Relaxed point defects in NaBeN (I41/acd)

Each is one defect in a periodic cell, named by the atoms that it adds and removes. Nearby atoms may have rearranged, and its site needn't be the most stable one. Unless it was free, the lattice is the bulk crystal's, which may come from another functional.

One N vacancy (Be40N39Na40, net moment 0.7 μB), relaxed in r2SCAN:
119
Lattice="8.471 2.8237 -8.1175 -2.8237 8.471 -8.1175 -2.8237 8.471 8.1175" pbc="T T T"
N 3.759 10.811 -14.202
Be 4.91 11.966 -14.204
Na 5.644 9.879 -12.764
Na 2.833 9.891 -11.58
N 1.899 7.994 -10.16
Be 0.741 9.155 -10.176
N 0.937 10.816 -10.219
Be 2.094 11.975 -10.176
N 1.9 13.642 -10.157
Be 3.563 7.8 -10.148
N 4.722 8.96 -10.149
Be 4.919 10.626 -10.149
N 3.759 11.783 -10.145
Be 3.567 13.448 -10.149
Na -0.007 12.697 -8.816
Na 5.646 7.058 -8.732
Na 2.825 9.888 -8.747
Na 2.827 15.531 -8.727
Na 0.016 9.829 -7.586
Na 2.84 12.703 -7.556
Na 5.646 4.232 -7.524
Na 2.822 7.048 -7.517
Na 5.644 9.879 -7.517
Na 2.824 18.348 -7.525
Be 3.558 4.964 -6.09
N 1.893 5.157 -6.088
N 7.555 5.182 -6.093
N -0.941 6.125 -6.071
N 4.719 6.125 -6.09
Be 0.731 6.311 -6.087
Be 6.377 6.331 -6.084
Be -0.732 7.786 -6.087
Be 4.903 7.792 -6.084
N 0.925 7.977 -6.105
N 6.568 7.991 -6.071
N -1.877 8.966 -6.083
N 3.74 8.95 -6.09
Be 2.082 9.132 -6.101
Be -2.126 10.581 -6.088
Be 3.554 10.608 -6.093
N 1.868 10.801 -6.107
N 4.705 11.767 -6.084
Be 0.807 11.99 -6.096
Be 4.904 13.432 -6.088
Be -0.716 13.52 -6.088
N 0.901 13.609 -6.089
N 3.735 14.585 -6.086
Be 2.084 14.791 -6.086
Be 3.552 16.256 -6.079
N 1.88 16.443 -6.082
Be 0.732 17.612 -6.09
Na 0.017 4.208 -4.66
Na 5.645 4.234 -4.655
Na 2.813 7.052 -4.662
Na 5.637 9.883 -4.653
Na 0.044 9.821 -4.603
Na -2.874 12.726 -4.592
Na 2.837 12.706 -4.626
Na -0.008 15.55 -4.624
Na 2.83 4.243 -3.501
Na -0.012 7.06 -3.45
Na 5.648 7.07 -3.442
Na -2.789 9.911 -3.427
Na 2.828 9.893 -3.435
Na -0.008 12.699 -3.365
Na -2.826 15.531 -3.438
Na 2.825 15.539 -3.446
N 0.929 3.314 -2.197
Be 2.091 2.157 -2.092
Be -0.728 3.504 -2.07
Be 0.74 4.972 -2.078
N 1.898 6.136 -2.058
Be 2.092 7.8 -2.051
N 0.934 8.959 -2.067
N -0.925 5.169 -1.991
Be -2.084 6.329 -2.016
Be 3.563 6.329 -2.043
N -1.888 7.993 -2.031
N 3.758 7.994 -2.021
Be -0.73 9.154 -1.99
Be 4.917 9.154 -2.021
Be 0.739 10.623 -1.984
N 4.724 10.818 -2.02
N -3.747 11.783 -2.024
N 1.902 11.781 -2.005
Be -2.079 11.973 -1.97
Be 3.567 11.977 -2.016
Be -3.552 13.446 -2.001
Be 2.094 13.446 -2.015
N -1.891 13.643 -1.965
N 3.758 13.642 -2.027
N -4.713 14.606 -2.019
N 0.934 14.606 -2.024
Be -0.732 14.8 -2.008
N -0.92 10.812 -1.869
Na 0.03 1.447 -0.63
Na 0.015 7.056 -0.619
Na -2.822 9.881 -0.585
Na 2.827 9.882 -0.602
Na 0.006 12.712 -0.561
Na -2.815 15.534 -0.605
Na -0.065 4.281 0.545
Na 2.827 7.077 0.563
Na -0.023 9.899 0.6
Na -2.821 12.7 0.606
N 0.92 6.111 2.036
Be -0.749 6.326 2.041
Be 0.728 7.799 2.025
N -0.931 7.983 2.034
N 1.894 8.947 2.011
Be -2.094 9.143 2.032
Be 2.085 10.615 2.023
N -1.905 10.804 2.027
N 0.928 11.773 2.025
Be -0.741 11.963 2.027
Na -0.001 9.892 3.453
Na -2.823 9.875 4.647
Be -2.083 7.801 6.094
N -0.923 8.96 6.087
